Cd3Sc3P3SeS2 (Cm)

Cd3Sc3P3SeS2 was built from CdInAsS (R3m; itself a constructed crystal) by replacing In by Sc, then replacing 33.3% of the S by Se in an ordered pattern, then replacing As by P.

We optimised the atoms and lattice with plane-wave HSE06, keeping the symmetry. For comparison we relaxed it with r2SCAN, rVV10+SOC and the machine-learned potential PET-OMat-S.

Computing times, on virtual CPUs of a shared AMD EPYC server
Method | k-points | One run
HSE06 | 5×5×5 | 73 s on 8 CPUs
r2SCAN | 5×5×5 | 3.3 min on 1 CPU
rVV10+SOC | 5×5×5 | 2.3 min on 2 CPUs
PET-OMat-S | n/a | under 1 s on 1 CPU
One run is the wall time to compute the 12-atom cell from scratch, at fixed geometry with those k-points, plus any analysis of its bands, orbitals and charges, which differs between methods.

The formation energy's elemental references include orthorhombic P and the S8 molecule.

data_Cd3Sc3P3SeS2
_symmetry_space_group_name_H-M 'Cm'
_symmetry_Int_Tables_number 8
_cell_length_a 7.281
_cell_length_b 12.62
_cell_length_c 7.259
_cell_angle_alpha 90
_cell_angle_beta 109.5
_cell_angle_gamma 90
loop_
_atom_site_label
_atom_site_fract_x
_atom_site_fract_y
_atom_site_fract_z
Se1 0.3792 0 0.1347
S1 0.3779 0.3338 0.1347
P1 0.8736 0 0.6165
P2 0.3713 0.1686 0.6164
Cd1 0.9874 0 0.9862
Cd2 0.4996 0.1723 0.9862
Sc1 0.5039 0 0.5135
Sc2 0.4993 0.3336 0.4978

Cd has 1 P at 2.53, 2 S at 2.60 and 1 Se at 2.69 to 2.70 Å.

Property | HSE06 | r2SCAN | rVV10+SOC | PET-OMat-S
Band gap (eV) | 2.84 | 2.36 | n/a | n/a
Formation energy (eV/atom) | −1.006 | −1.029 | −0.882 | −0.839
Volume per atom (Å³) | 26.20 | 26.13 | 26.61 | 26.64
Bulk modulus (GPa) | n/a | n/a | n/a | 56

In HSE06 the gap is indirect.

At 0 K, PET-OMat-S finds no imaginary vibration at the zone centre.